Relaxed surfaces of LiBa4CuC2O10 (I-42m)

Miller indices refer to the conventional cell with roughly a = 5.8 Å, c = 15.5 Å. A slab's termination, or an adsorbate's site, needn't be the most stable one. Unless it was free, the lattice is the bulk crystal's, which may come from another functional.

A (101) slab (16 Ba, 8 C, 4 Cu, 4 Li and 40 O atoms), relaxed in r2SCAN+U:
72
Lattice="5.7629 0 0 0 16.3045 0 0 0 26.5818" pbc="T T F"
O 0.067 1.942 8.282
O 1.567 11.924 8.428
Ba 0.075 9.577 8.455
Li 0.074 0.1 8.598
Ba 2.954 1.614 8.65
O 4.761 3.855 8.698
O 3.235 10.494 8.837
C 0.009 3.11 8.88
C 2.652 11.628 9.056
O 1.338 7.701 9.453
O 4.497 7.739 9.5
O 1.595 15.921 9.487
O 4.306 15.891 9.456
O 0.988 3.437 9.665
Ba 2.947 5.666 9.791
O 3.14 12.439 9.943
Ba 0.123 13.604 10.027
Cu 0.041 7.167 10.629
Cu 2.953 15.344 10.637
O 0.527 10.62 11.006
O 3.68 2.374 11.111
Ba 2.898 8.911 11.194
Ba 0.035 0.629 11.472
O 4.475 6.634 11.824
O 1.381 6.652 11.825
O 1.652 14.852 11.866
O 4.238 14.875 11.89
C 2.903 2.849 12.009
C 5.677 11.019 12.057
O 2.968 4.107 12.313
Ba 0.056 4.455 12.531
O 0.086 12.241 12.473
O 2.062 2.108 12.645
O 4.867 10.261 12.71
Ba 2.923 12.623 12.68
Li 2.913 6.206 13.041
Li 0.031 14.177 13.541
O 4.944 1.971 13.937
Ba 0.042 7.759 13.902
O 1.985 10.121 13.872
O 2.967 8.142 14.108
Ba 2.938 15.928 14.051
O 0.087 16.275 14.269
C 2.795 9.364 14.524
C 0.021 1.229 14.573
O 1.356 5.508 14.692
O 4.534 5.531 14.715
O 1.594 13.749 14.758
O 4.263 13.73 14.757
Ba 2.916 3.449 15.109
Ba 0.017 11.472 15.388
O 0.798 1.705 15.471
O 3.409 9.763 15.576
Cu 0.071 5.039 15.945
Cu 2.923 13.216 15.953
Ba 3.004 6.778 16.555
O 0.259 7.944 16.639
Ba 0.066 14.717 16.791
O 3.869 0.641 16.916
O 1.425 4.492 17.126
O 4.477 4.462 17.095
O 1.615 12.644 17.082
O 4.22 12.682 17.129
C 5.533 8.755 17.526
C 2.891 0.969 17.701
O 0.354 9.889 17.744
O 1.88 0.223 17.884
Ba 0.072 2.465 17.931
Li 2.955 3.979 17.984
Ba 2.956 10.806 18.127
O 4.449 8.459 18.153
O 2.948 2.136 18.3

A (103) slab (24 Ba, 12 C, 6 Cu, 6 Li and 60 O atoms), relaxed in r2SCAN+U with the first 38 atoms held:
108
Lattice="11.5258 0 0 -2.8814 11.5274 0 0 0 27.2374" pbc="T T F"
Li 2.881 7.206 11.712
Li 8.644 7.206 11.712
O 3.677 0.789 11.946
O 9.44 0.789 11.946
Ba 2.881 3.857 12.271
Ba 8.644 3.857 12.271
O 1.312 6.013 12.733
O 7.075 6.013 12.733
O -1.312 6.044 12.768
O 4.451 6.044 12.768
C 2.881 0.599 12.935
C 8.644 0.599 12.935
O -0.796 11.122 12.999
O 4.967 11.122 12.999
Ba 0 8.394 13.06
Ba 5.763 8.394 13.06
O 2.881 8.63 13.327
O 8.644 8.63 13.327
Cu 0 5.045 13.619
Cu 5.763 5.045 13.619
O 2.881 1.46 13.911
O 8.644 1.46 13.911
Ba 0 1.696 14.178
Ba 5.763 1.696 14.178
O 2.086 10.495 14.238
O 7.848 10.495 14.238
C 2.881 9.491 14.302
C 8.644 9.491 14.302
O 4.451 4.046 14.469
O 10.214 4.046 14.469
O 1.312 4.077 14.504
O 7.075 4.077 14.504
Ba 2.881 6.234 14.966
Ba 8.644 6.234 14.966
O -2.086 9.302 15.291
O 3.677 9.302 15.291
Li 2.881 2.884 15.525
Li 8.644 2.884 15.525
O 9.53 5.525 8.221
O 3.762 5.619 8.222
Ba 8.679 8.222 8.634
Ba 2.91 8.387 8.575
Li 8.603 11.396 8.588
O 7.116 10.427 9.015
O 2.557 3.927 9.133
O 8.213 3.909 9.117
C 3.029 5.113 9.137
C 8.767 5.055 9.132
O 1.253 10.405 9.055
O 4.466 10.405 9.076
O -1.407 10.453 9.058
Ba 2.964 1.172 9.244
Ba 8.487 1.168 9.263
O -0.209 1.541 9.441
O 5.594 1.653 9.618
Cu -0.053 9.417 9.836
Cu 5.791 9.404 9.824
O 8.538 5.838 10.181
O 2.753 5.882 10.183
Ba -0.018 5.949 10.396
Ba 5.739 5.96 10.401
C 0.076 2.232 10.503
O 1.265 8.401 10.645
O 4.477 8.377 10.64
C 5.874 2.307 10.684
O -1.347 8.364 10.678
O 7.095 8.374 10.66
O -0.562 3.294 10.796
O 5.26 3.375 11.027
Ba 2.869 10.636 11.184
O 1.019 1.792 11.279
Ba 8.606 10.57 11.324
O 6.818 1.836 11.45
O 6.825 8.26 15.786
Ba -0.027 11.046 15.919
O 1.009 8.294 15.961
Ba 5.74 10.983 16.047
O 5.271 6.714 16.192
O -0.575 6.798 16.458
C 5.878 7.782 16.545
O 1.328 1.713 16.568
O 4.412 1.732 16.571
O 7.031 1.694 16.603
O 10.243 1.708 16.585
C 0.07 7.859 16.743
Ba -0.045 4.135 16.842
Ba 5.766 4.137 16.838
O 8.552 4.202 17.034
O 2.737 4.262 17.079
Cu 0.028 0.678 17.404
Cu 5.71 0.683 17.412
O 5.593 8.429 17.613
O -0.208 8.554 17.805
Ba 2.964 8.936 17.994
Ba 8.484 8.906 17.976
C 3.046 5.042 18.108
C 8.747 4.971 18.099
O 8.189 6.119 18.106
O 2.578 6.226 18.12
O 7.348 11.2 18.148
O -1.533 11.184 18.217
O 1.472 11.173 18.189
O 4.138 11.224 18.192
Ba 2.91 1.875 18.604
Ba 8.679 1.696 18.662
Li -0.044 10.226 18.657
O 3.806 4.539 19.005
O 9.487 4.498 19.025

A (103) slab (24 Ba, 12 C, 6 Cu, 6 Li and 60 O atoms), relaxed in r2SCAN+U with the first 38 atoms held:
108
Lattice="5.7629 0 0 0 23.0548 0 0 0 27.2374" pbc="T T F"
Li 2.881 7.206 11.712
Li 0 18.733 11.712
O 3.677 0.789 11.946
O 0.796 12.316 11.946
Ba 2.881 3.857 12.271
Ba 0 15.384 12.271
O 1.312 6.013 12.733
O 4.193 17.541 12.733
O 4.451 6.044 12.768
O 1.57 17.572 12.768
C 2.881 0.599 12.935
C 0 12.127 12.935
O 4.967 11.122 12.999
O 2.086 22.65 12.999
Ba 0 8.394 13.06
Ba 2.881 19.922 13.06
O 2.881 8.63 13.327
O 0 20.157 13.327
Cu 0 5.045 13.619
Cu 2.881 16.572 13.619
O 2.881 1.46 13.911
O 0 12.988 13.911
Ba 0 1.696 14.178
O 2.086 10.495 14.238
Ba 2.881 13.223 14.178
O 4.967 22.023 14.238
C 2.881 9.491 14.302
C 0 21.018 14.302
O 4.451 4.046 14.469
O 1.312 4.077 14.504
O 1.57 15.573 14.469
O 4.193 15.604 14.504
Ba 2.881 6.234 14.966
Ba 0 17.761 14.966
O 3.677 9.302 15.291
O 0.796 20.829 15.291
Li 2.881 2.884 15.525
Li 0 14.412 15.525
O 3.723 5.541 8.206
O 0.914 17.127 8.231
Li 0.009 22.91 8.515
Ba 2.898 8.377 8.591
Ba 0.07 19.764 8.604
O 2.431 3.878 9.042
O 1.541 22.021 9.001
O 4.246 22.008 8.969
C 2.984 5.038 9.111
O 1.269 10.356 9.093
O 4.431 10.361 9.122
C 0.143 16.669 9.147
Ba 5.707 12.577 9.218
O 5.368 15.526 9.172
Ba 2.893 1.303 9.297
O 5.68 1.495 9.408
O 2.588 13.248 9.64
Cu 2.903 21.014 9.778
Cu 5.743 9.333 9.87
O 2.774 5.742 10.206
O 5.66 17.499 10.166
Ba 5.721 5.978 10.38
Ba 2.892 17.44 10.409
C 0.064 2.218 10.484
O 1.61 19.988 10.63
O 4.196 20.001 10.627
O 5.075 3.21 10.707
O 1.305 8.297 10.664
O 4.425 8.284 10.675
C 2.987 13.852 10.685
O 2.457 14.956 11.102
Ba 2.849 10.635 11.204
O 0.98 1.848 11.326
Ba 5.76 22.114 11.289
O 3.959 13.338 11.381
O 1.078 8.28 15.856
O 3.862 19.769 15.911
Ba 2.878 22.558 15.949
Ba 5.731 10.982 16.034
O 5.338 6.662 16.135
O 2.194 18.407 16.531
O 1.315 1.617 16.61
O 4.492 1.63 16.607
C 0.105 7.766 16.552
O 1.543 13.334 16.562
O 4.186 13.32 16.574
Ba 0.01 4.177 16.828
C 2.946 19.399 16.753
Ba 2.84 15.639 16.857
O 5.656 15.876 17.032
O 2.779 4.119 17.071
Cu 2.862 12.285 17.367
Cu 0.022 0.604 17.459
O 5.469 8.37 17.597
O 2.799 20.122 17.83
Ba 0.011 20.315 17.941
Ba 2.825 9.041 18.019
C 3.025 4.949 18.09
O 2.487 6.092 18.065
O 1.55 11.256 18.115
O 4.15 11.261 18.144
C 0.103 16.58 18.126
O 5.312 17.74 18.196
O 4.423 22.652 18.237
O 1.365 22.664 18.268
Ba 2.952 1.854 18.633
Ba 0.017 13.24 18.647
Li 2.891 21.762 18.722
O 3.796 4.491 19.006
O 0.841 16.077 19.031

A (103) slab (12 Ba, 6 C, 3 Cu, 3 Li and 30 O atoms), relaxed in r2SCAN+U with the first 20 atoms held:
54
Lattice="5.7629 0 0 -2.8814 11.5274 0 0 0 27.0036" pbc="T T F"
O 0.796 2.096 11.479
Li 2.881 7.206 11.712
O 3.677 0.789 11.946
Ba 2.881 3.857 12.271
O 1.312 6.013 12.733
O -1.312 6.044 12.768
C 2.881 0.599 12.935
O -0.796 11.122 12.999
Ba 0 8.394 13.06
O 2.881 8.63 13.327
Cu 0 5.045 13.619
O 2.881 1.46 13.911
Ba 0 1.696 14.178
O 2.086 10.495 14.238
C 2.881 9.491 14.302
O 4.451 4.046 14.469
O 1.312 4.077 14.504
Ba 2.881 6.234 14.966
O -2.086 9.302 15.291
Li 2.881 2.884 15.525
O 3.646 5.554 8.154
Ba 2.928 8.256 8.602
Li 2.876 11.392 8.58
O -1.35 10.512 9.027
O 1.34 10.514 8.994
O 2.294 4.004 9.115
C 2.917 5.12 9.106
Ba 2.87 1.297 9.379
O -0.028 1.463 9.507
Cu 0.006 9.481 9.769
O 2.782 5.906 10.167
Ba -0.025 5.933 10.445
C -0.023 2.303 10.506
O 4.916 3.271 10.508
O -1.284 8.419 10.579
O 1.305 8.444 10.581
Ba 2.852 10.578 11.37
O 1.079 8.347 15.777
O -0.369 6.677 15.986
Ba -0.022 10.977 16.105
O 1.312 1.754 16.525
O 4.436 1.775 16.522
C 0.119 7.775 16.454
Ba -0.016 4.133 16.868
O 2.759 4.267 17.035
Cu -0.01 0.748 17.359
O -0.298 8.336 17.515
O 2.591 6.247 18.04
C 3.047 5.056 18.064
Ba 2.84 9.021 18.063
O 1.559 11.272 18.14
O -1.602 11.273 18.164
Ba 2.912 1.764 18.633
O 3.779 4.561 18.985

A (114) slab (16 Ba, 8 C, 4 Cu, 4 Li and 40 O atoms), relaxed in r2SCAN+U with the first 31 atoms held:
72
Lattice="8.1499 0 0 4.075 11.1615 0 0 0 26.688" pbc="T T F"
O 4.075 8.813 11.353
C 4.075 7.57 11.672
O 7.024 7.64 11.747
O 9.275 7.64 11.747
O 2.22 2.219 11.917
Cu 4.075 2.235 11.935
O 5.93 2.219 11.917
Li 8.15 2.235 11.935
Ba 2.037 4.95 11.854
Ba 6.112 4.95 11.854
Ba 6.112 10.681 12.015
Ba 10.187 10.681 12.015
C 8.15 8.061 12.197
O 4.075 7.169 12.891
O 8.15 8.95 13.147
O 4.075 0.896 13.22
O 8.15 0.63 13.468
O 8.15 3.706 13.506
O 8.15 5.838 14.138
C 8.15 4.595 14.457
O 2.949 4.665 14.531
O 5.2 4.665 14.531
Ba 2.037 1.975 14.639
Ba 6.112 1.975 14.639
Cu 4.075 10.421 14.719
O 5.93 10.405 14.702
Li 8.15 10.421 14.719
O 10.37 10.405 14.702
Ba 6.112 7.706 14.799
Ba 10.187 7.706 14.799
C 4.075 5.086 14.981
O 8.15 9.91 7.99
O 8.15 6.741 8.27
O 4.075 0.688 9.148
Ba 6.247 7.981 9.053
Ba 10.053 7.981 9.053
O 5.204 10.598 9.08
C 8.15 10.559 9.074
O 11.096 10.598 9.08
O 1.911 5.188 9.242
O 6.239 5.188 9.242
Cu 8.15 5.211 9.22
Ba 2.022 2.441 9.305
Ba 6.128 2.441 9.305
C 4.075 11.026 9.485
Li 4.075 5.147 9.55
O 8.15 9.873 10.201
O 8.15 0.84 10.383
O 8.15 3.766 10.412
O 4.075 3.571 10.621
O 4.075 6.689 10.709
O 8.15 4.193 15.676
O 4.075 5.959 15.952
O 4.075 9.123 16.071
O 4.075 0.833 16.206
O 8.15 8.905 16.252
Li 4.075 7.534 17.094
O 1.118 1.549 17.183
O 7.032 1.549 17.183
O 4.075 2.827 17.22
C 4.075 1.545 17.327
O 6.249 7.432 17.393
Cu 8.15 7.443 17.449
O 10.051 7.432 17.393
Ba 6.212 10.207 17.375
Ba 10.088 10.207 17.375
C 8.15 2.039 17.608
Ba 1.924 4.724 17.642
Ba 6.226 4.724 17.642
O 4.075 0.905 18.421
O 8.15 3.029 18.419
O 8.15 5.968 18.472

A (217) slab (28 Ba, 14 C, 7 Cu, 7 Li and 70 O atoms), relaxed in r2SCAN+U with the first 50 atoms held:
126
Lattice="11.8821 0 0 -1.3975 12.8102 0 0 0 28.2035" pbc="T T F"
O 0.842 7.279 11.837
Ba 9.335 12.685 11.806
O 1.323 0.966 11.949
O 6.791 1.815 11.964
O 6.735 9.451 11.984
Ba 3.951 1.727 12.054
C 7.572 0.826 12.205
Cu 0.702 2.669 12.346
O 6.881 4.998 12.269
C 5.714 4.512 12.488
Ba 9.335 3.611 12.638
O 0.051 4.369 12.707
Ba 2.554 5.464 12.886
O -0.805 10.872 12.892
O 8.408 0.917 13.198
Li -0.696 6.405 13.178
O 4.768 7.224 13.168
O 2.083 11.894 13.158
O 11.327 1.942 13.501
Ba 7.937 7.347 13.47
O 5.337 4.113 13.648
O 10.41 8.439 13.613
O 3.996 9.288 13.628
Ba 1.156 9.2 13.718
C 4.777 8.299 13.868
O 4.086 12.47 13.933
Cu 9.789 10.142 14.01
C 2.919 11.985 14.152
Ba 6.54 11.084 14.302
O 9.138 11.841 14.371
Ba 1.156 0.126 14.55
O 9.679 5.535 14.556
Li 9.789 1.068 14.842
O 3.37 1.886 14.832
O 0.686 6.556 14.822
O 5.612 8.39 14.862
Ba 6.54 2.01 15.134
O 8.531 9.414 15.164
O 9.013 3.101 15.277
O 2.598 3.95 15.292
O 2.542 11.586 15.312
Ba -0.241 3.862 15.382
C 3.38 2.961 15.532
O 2.689 7.133 15.597
Cu 8.391 4.804 15.674
C 1.521 6.647 15.816
Ba 5.142 5.746 15.966
O 7.74 6.504 16.035
O 8.282 0.197 16.22
Ba 10.243 7.599 16.214
O 9.346 2.324 8.198
O 6.403 1.214 8.294
O -1.114 10.31 8.282
O 9.699 12.293 8.57
Ba 1.691 10.545 8.657
Ba 6.871 12.488 8.72
Li 4.731 9.892 8.819
O 4.152 11.609 8.765
C 10.546 11.403 8.9
Cu 4.94 0.544 9.102
C 9.955 2.326 9.304
Ba 1.603 1.414 9.37
O 4.257 2.279 9.485
O 11.164 2.758 9.461
Ba 6.891 3.208 9.516
O 3.479 8.771 9.639
O 6.285 9.799 9.831
O 8.988 5.044 9.93
O -0.584 11.645 9.973
O 2.166 12.611 10.14
Li 3.477 4.067 10.211
Ba 0.177 5.182 10.228
O 9.322 1.854 10.36
O 2.793 6.237 10.351
O 8.071 7.054 10.394
Ba 5.313 7.167 10.538
C 8.944 6.141 10.579
Cu 2.137 7.959 10.677
O 8.258 10.423 10.66
C 7.117 9.888 10.83
Ba 10.646 9.013 11.011
O 1.451 9.649 11.01
O 1.957 3.4 11.148
Ba 3.954 10.919 11.385
O 4.884 4.44 11.478
O 9.871 6.343 11.5
O 6.162 12.559 11.503
Li 0.591 11.781 11.592
O 11.252 1.258 16.368
O -0.364 10.957 16.416
O 4.19 3.03 16.546
Li 6.961 8.558 16.587
O 0.778 9.053 16.596
O 7.139 4.062 16.844
Ba 3.673 9.473 16.805
O 1.15 6.217 16.96
C 0.539 10.262 17.009
O 6.236 10.605 16.997
Ba 8.903 11.305 17.049
O 1.323 1.468 17.434
Cu 5.595 12.318 17.355
C 0.079 1.145 17.485
O 6.321 1.24 17.644
Ba 3.857 0.283 17.712
Ba 8.979 2.25 17.776
Li 5.628 3.412 17.803
O 5.536 7.644 17.853
O 8.31 8.753 18.018
O 1.239 10.718 17.978
O 11.363 3.744 18.134
O 9.879 5.394 18.097
O 4.323 11.556 18.412
O 11.366 0.701 18.513
O 4.853 5.122 18.5
Ba 2.211 4.247 18.562
C 10.986 4.91 18.57
Ba 7.397 6.094 18.704
Cu 4.186 6.852 18.915
C 9.019 8.664 19.138
O 10.273 8.87 19.057
O 3.575 8.555 19.235
O -0.181 5.537 19.409
Ba 1.049 7.959 19.356
Ba 5.838 9.689 19.476
O 2.774 6.193 19.822
O 8.378 8.358 20.2

A (112) slab (12 Ba, 6 C, 3 Cu, 3 Li and 30 O atoms), relaxed in r2SCAN+U with the first 18 atoms held:
54
Lattice="8.1499 0 0 0 8.6465 0 0 0 25.91" pbc="T T F"
Cu 0 6.726 11.505
O 1.855 6.705 11.494
Li 4.075 6.726 11.505
O 6.295 6.705 11.494
O 4.075 2.2 12.431
Ba 2.037 4.181 12.455
Ba 6.112 4.181 12.455
O 4.075 8.624 12.52
C 4.075 1.126 13.133
O 1.126 1.216 13.181
O 7.024 1.216 13.181
O 0 5.872 13.153
C 0 1.759 13.471
O 4.075 5.701 13.474
O 0 2.907 14.085
Ba 2.037 7.35 14.149
Ba 6.112 7.35 14.149
O 4.075 1.139 14.416
O 2.303 8.354 7.893
O 5.847 8.354 7.893
Cu 4.075 8.345 8.039
Li 0 0.192 8.146
O 0 1.917 8.895
O 0 4.164 8.961
Ba 1.995 5.98 8.978
Ba 6.155 5.98 8.978
C 0 3.024 9.547
O 2.946 3.186 9.748
O 5.204 3.186 9.748
O 4.075 7.699 9.692
O 0 7.555 9.813
C 4.075 3.723 9.984
Ba 2.041 0.694 10.493
Ba 6.109 0.694 10.493
O 4.075 4.938 10.503
O 0 2.958 10.849
Li 0 4.672 15.147
O 2.223 4.775 15.119
Cu 4.075 4.836 15.134
O 5.927 4.775 15.119
O 0 6.824 16.002
Ba 2.02 2.221 16.135
Ba 6.13 2.221 16.135
O 0 0.384 16.299
O 2.955 7.851 16.709
O 5.195 7.851 16.709
C 0 7.858 16.825
O 4.075 4.106 16.852
C 4.075 8.448 16.96
O 0 3.911 17.057
O 4.075 0.995 17.423
Ba 1.907 5.513 17.58
Ba 6.243 5.513 17.58
O 0 7.621 18.07

A (001) slab (16 Ba, 8 C, 4 Cu, 4 Li and 40 O atoms), relaxed in r2SCAN+U:
72
Lattice="8.1499 0 0 0 8.1499 0 0 0 31.5661" pbc="T T F"
O 6.459 0.01 8.427
O 8.016 1.598 8.383
O 3.945 2.549 8.38
O 2.389 4.138 8.419
C 7.651 0.405 8.646
C 3.579 3.74 8.648
O 4.398 4.52 9.327
O 0.327 7.77 9.31
Ba 1.892 1.893 10.01
Ba 5.964 2.25 10.016
Ba 2.147 6.096 10.117
Ba 6.225 6.198 10.119
Cu 4.132 0.055 11.907
O 5.994 0.068 11.875
O 4.093 1.915 11.896
O 0.014 2.223 11.891
Cu 0.053 4.084 11.905
O 1.915 4.073 11.867
O 0.071 5.938 11.9
O 4.148 6.348 11.899
O 2.285 0.023 11.957
Li 8.074 0.104 12.031
Li 4.023 4.078 12.024
O 6.354 4.12 11.964
Ba 2.072 2.065 13.671
Ba 6.14 2.085 13.683
Ba 6.15 6.141 13.706
Ba 2.069 6.158 13.697
O 0.015 0.032 14.05
O 4.089 4.124 14.05
C 0.034 0.046 15.353
O 0.039 3.017 15.432
C 4.111 4.129 15.353
O 4.112 7.092 15.434
O 4.105 1.192 15.482
O 0.044 5.267 15.484
O 1.17 0.051 15.947
O 5.247 4.132 15.946
O 7.07 0.052 15.985
O 2.997 4.135 15.986
C 4.105 0.053 16.071
C 0.039 4.127 16.071
O 4.095 0.028 17.374
O 0.037 4.101 17.374
Ba 2.074 2.087 17.72
Ba 6.128 2.088 17.744
Ba 2.055 6.165 17.727
Ba 6.15 6.161 17.75
Li 8.121 4.017 19.395
Li 4.161 8.101 19.396
O 6.291 0.035 19.531
Cu 0.002 0.075 19.518
O 1.857 0.091 19.524
O 4.091 2.301 19.461
Cu 4.126 4.149 19.518
O 5.987 4.109 19.53
O 2.271 4.165 19.527
O 0.037 6.378 19.465
O 8.141 1.937 19.553
O 4.138 6.011 19.555
Ba 2.014 2.167 21.305
Ba 2.115 6.242 21.308
Ba 5.959 1.909 21.412
Ba 6.32 5.983 21.413
O 3.689 0.344 22.11
O 0.442 4.418 22.11
C 7.808 3.595 22.778
C 4.472 7.671 22.778
O 0.053 2.403 22.999
O 6.615 3.96 23.043
O 4.077 6.479 23
O 5.665 8.036 23.042

A (105) slab (16 Ba, 8 C, 4 Cu, 4 Li and 40 O atoms), relaxed in r2SCAN+U with the first 35 atoms held:
72
Lattice="5.7629 0 0 -2.8814 16.301 0 0 0 29.131" pbc="T T F"
Ba 0 10.522 12.109
C 0 13.844 12.226
O -0.796 14.836 12.398
O 4.193 5.737 12.583
O 1.57 5.759 12.625
O 0 1.035 12.663
Ba 2.881 1.201 12.978
O 0.796 13.429 13.143
Cu 2.881 4.589 13.218
O -2.086 12.049 13.292
Ba 2.881 7.976 13.457
O 1.57 3.418 13.81
O 0 8.142 13.772
O 4.193 3.44 13.852
O 2.086 10.642 14.037
C 2.881 11.634 14.209
Ba 2.881 14.956 14.326
Li 0 2.042 14.566
Ba 0 5.429 14.805
C 0 8.751 14.922
O -0.796 9.743 15.094
O 4.193 0.644 15.279
O 1.57 0.666 15.321
O 2.881 12.243 15.359
Ba 0 12.409 15.674
O 0.796 8.336 15.839
Cu 0 15.796 15.914
O 3.677 6.956 15.988
Ba 2.881 2.882 16.153
O 0 3.049 16.468
O -1.312 14.626 16.506
O 1.312 14.648 16.548
O 2.086 5.549 16.733
C 2.881 6.54 16.905
Ba 2.881 9.862 17.022
O -1.058 6.548 8.166
C -0.598 5.73 9.036
Ba -0.007 8.901 8.979
O 4.675 4.576 9.232
Li 0.031 12 9.663
O 0.302 6.187 9.892
O -1.492 10.977 9.865
O 1.576 11.038 9.93
Ba 2.825 6.373 10.349
Cu 2.902 9.839 10.416
O 0.952 1.154 10.671
Ba 2.918 13.188 10.878
O 4.176 8.607 10.984
O 1.598 8.658 10.984
O -0.012 13.216 11.077
O 2.391 15.771 11.155
C 0.164 0.529 11.448
Ba 0.024 3.677 11.627
Li -0.011 6.92 12.012
Li 2.886 13.042 17.404
Ba 0.052 0.317 17.488
C 0.188 3.524 17.703
O -0.448 4.565 18.037
O 2.865 7.179 18.019
O -1.339 11.909 18.023
O 1.345 11.903 17.997
O 0.995 2.851 18.429
Ba 0.039 7.325 18.479
Cu 0.009 10.715 18.557
O -1.258 9.503 19.023
Ba 0.016 14.012 18.957
O 1.284 9.53 19.08
O 2.899 14.774 19.369
Ba 2.912 11.017 20.313
C 2.9 13.946 20.391
O 1.79 13.494 20.839
O -1.754 13.511 20.855
